Relaxed structures from a DFT study of C on Si's site next to N on Si's site in Si (Fd-3m)

They can include metastable forms, forms that only their symmetry keeps from distorting, and reference structures, such as a clean host or a free molecule. Many lattices were held, and may come from another functional. Learned potentials proposed many of the starting structures, and made any amorphous part.

A supercell with the defect (1 C, 1 N and 214 Si atoms, charge -1), relaxed in r2SCAN:
216
Lattice="16.3327 0 0 0 0 16.3327 0 -16.3327 0" pbc="T T T"
Si 0.675 -15.658 0.677
Si 6.096 -15.667 0.668
Si 11.56 -15.65 0.701
Si 3.39 -12.95 0.673
Si 8.841 -12.934 0.686
Si 14.289 -12.922 0.701
Si 0.681 -10.206 0.683
Si 6.123 -10.215 0.674
Si 11.573 -10.203 0.686
Si 3.405 -7.496 0.653
Si 8.854 -7.485 0.674
Si 14.305 -7.457 0.668
Si 0.684 -4.758 0.664
Si 6.134 -4.766 0.653
Si 11.588 -4.75 0.673
Si 3.397 -2.045 0.664
Si 8.845 -2.041 0.682
Si 14.297 -2.036 0.676
Si 4.747 -14.306 2.048
Si 7.483 -11.573 2.045
Si 4.762 -8.857 2.031
Si 10.213 -8.843 2.045
Si 15.654 -8.842 2.046
Si 2.046 -6.137 2.014
Si 7.497 -6.123 2.03
Si 12.945 -6.107 2.048
Si 4.776 -3.406 2.015
Si 15.66 -3.4 2.037
Si 2.04 -0.687 2.038
Si 7.482 -0.682 2.045
Si 10.202 -14.291 2.064
Si 15.653 -14.3 2.051
Si 2.03 -11.605 2.055
Si 12.93 -11.563 2.063
Si 10.243 -3.39 2.055
Si 12.939 -0.681 2.051
Si 3.391 -15.672 3.421
Si 8.859 -15.666 3.432
Si 14.298 -15.659 3.419
Si 6.124 -12.949 3.403
Si 11.575 -12.937 3.428
Si 3.405 -10.237 3.393
Si 8.853 -10.215 3.404
Si 14.305 -10.221 3.432
Si 0.694 -7.485 3.404
Si 6.139 -7.5 3.389
Si 11.587 -7.486 3.403
Si 3.426 -4.788 3.364
Si 8.874 -4.766 3.393
Si 14.311 -4.752 3.421
Si 0.691 -2.053 3.408
Si 6.124 -2.055 3.403
Si 0.681 -12.985 3.455
Si 11.623 -2.043 3.454
Si 4.782 -6.142 4.746
Si 2.077 -3.437 4.726
Si 7.479 -14.305 4.78
Si 12.942 -14.302 4.792
Si 4.758 -11.6 4.77
Si 10.21 -11.571 4.779
Si 15.65 -11.616 4.808
Si 2.046 -8.874 4.751
Si 7.496 -8.857 4.766
Si 12.944 -8.84 4.78
Si 10.238 -6.119 4.769
Si 15.673 -6.116 4.772
Si 7.513 -3.406 4.751
Si 4.756 -0.701 4.772
Si 10.256 -0.678 4.808
Si 15.661 -0.69 4.777
Si 2.021 -14.384 4.851
Si 13.023 -3.383 4.851
Si 6.106 -15.672 6.137
Si 3.389 -12.966 6.139
Si 8.855 -12.95 6.137
Si 0.683 -10.225 6.131
Si 6.134 -10.237 6.122
Si 11.589 -10.216 6.138
Si 3.427 -7.526 6.101
Si 8.875 -7.496 6.122
Si 14.311 -7.468 6.136
Si 0.732 -4.768 6.121
Si 6.164 -4.788 6.102
Si 11.603 -4.751 6.137
Si 3.407 -2.092 6.12
Si 8.863 -2.045 6.131
Si 11.646 -15.673 6.202
Si 14.311 -13.008 6.202
Si 0.67 -15.799 6.263
Si 14.438 -2.034 6.262
Si 4.676 -14.384 7.506
Si 10.229 -14.301 7.502
Si 2.032 -11.593 7.495
Si 7.473 -11.604 7.497
Si 12.94 -11.589 7.502
Si 4.777 -8.874 7.481
Si 15.659 -8.85 7.488
Si 10.244 -8.833 7.497
Si 2.078 -6.162 7.45
Si 7.513 -6.137 7.481
Si 13.023 -6.037 7.504
Si 4.801 -3.437 7.451
Si 10.232 -3.394 7.494
Si 7.49 -0.687 7.488
Si 15.636 -14.417 7.616
Si 16.019 -3.27 7.617
Si 1.909 -1.044 7.618
Si 13.058 -0.665 7.615
N 1.04 -2.402 8.487
Si 6.073 -12.985 8.846
Si 3.396 -10.225 8.844
Si 8.844 -10.206 8.847
Si 0.691 -7.48 8.836
Si 6.124 -7.485 8.834
Si 11.623 -7.435 8.845
Si 3.406 -4.768 8.796
Si 8.863 -4.758 8.844
Si 6.12 -2.052 8.836
Si 3.264 -15.799 8.858
Si 8.851 -15.658 8.852
Si 0.673 -12.962 8.854
Si 11.568 -12.931 8.869
Si 14.297 -10.213 8.853
Si 14.436 -4.627 8.854
Si 11.599 -2.035 8.853
Si 14.427 -15.79 9.179
Si 1.91 -3.27 9.841
Si 1.911 -14.417 10.225
Si 7.476 -14.3 10.207
Si 12.93 -14.291 10.23
Si 4.719 -11.616 10.21
Si 10.201 -11.562 10.217
Si 15.645 -11.586 10.215
Si 2.039 -8.85 10.201
Si 7.481 -8.842 10.206
Si 12.939 -8.836 10.207
Si 4.755 -6.116 10.187
Si 10.256 -6.08 10.21
Si 15.662 -6.109 10.198
Si 7.49 -3.4 10.2
Si 13.057 -3.271 10.221
Si 4.75 -0.69 10.199
Si 10.225 -0.673 10.214
C 15.347 -0.372 10.513
Si 0.348 -15.79 11.433
Si 0.674 -4.627 11.424
Si 3.265 -2.034 11.422
Si 14.427 -1.71 11.433
Si 3.325 -13.008 11.549
Si 3.391 -7.468 11.549
Si 6.107 -4.752 11.549
Si 11.646 -4.686 11.547
Si 6.109 -15.659 11.562
Si 11.554 -15.626 11.595
Si 8.826 -12.922 11.571
Si 14.264 -12.916 11.596
Si 0.675 -10.213 11.563
Si 6.096 -10.221 11.556
Si 11.56 -10.187 11.571
Si 8.859 -7.456 11.555
Si 14.298 -7.47 11.562
Si 8.851 -2.036 11.563
Si 2.024 -6.037 12.837
Si 4.676 -3.383 12.837
Si 15.639 -3.271 12.803
Si 1.912 -0.666 12.802
Si 4.735 -14.302 12.918
Si 10.182 -14.278 12.943
Si 15.63 -14.291 12.93
Si 2.025 -11.59 12.92
Si 7.464 -11.563 12.93
Si 12.917 -11.542 12.943
Si 4.747 -8.84 12.916
Si 10.202 -8.824 12.93
Si 15.653 -8.836 12.92
Si 7.48 -6.107 12.916
Si 12.943 -6.095 12.917
Si 10.229 -3.385 12.919
Si 7.476 -0.681 12.921
Si 12.931 -0.658 12.929
Si 3.326 -15.673 14.214
Si 0.682 -7.435 14.237
Si 14.313 -4.686 14.214
Si 6.073 -2.043 14.237
Si 8.826 -15.65 14.3
Si 14.265 -15.627 14.306
Si 0.658 -12.931 14.292
Si 6.1 -12.937 14.285
Si 11.559 -12.92 14.301
Si 3.39 -10.216 14.271
Si 8.842 -10.203 14.287
Si 14.289 -10.187 14.3
Si 6.125 -7.486 14.273
Si 11.576 -7.46 14.284
Si 3.39 -4.751 14.257
Si 8.855 -4.75 14.272
Si 0.675 -2.035 14.261
Si 11.57 -2.018 14.29
Si 2.026 -14.301 15.631
Si 4.748 -11.571 15.65
Si 2.03 -8.833 15.617
Si 7.483 -8.843 15.648
Si 4.758 -6.119 15.622
Si 10.211 -6.108 15.649
Si 15.651 -6.08 15.604
Si 2.033 -3.394 15.628
Si 7.472 -3.39 15.617
Si 12.941 -3.385 15.631
Si 4.719 -0.678 15.604
Si 15.646 -0.673 15.636
Si 7.464 -14.291 15.658
Si 12.917 -14.278 15.678
Si 10.201 -11.561 15.659
Si 15.643 -11.562 15.659
Si 12.93 -8.824 15.658
Si 10.202 -0.672 15.658
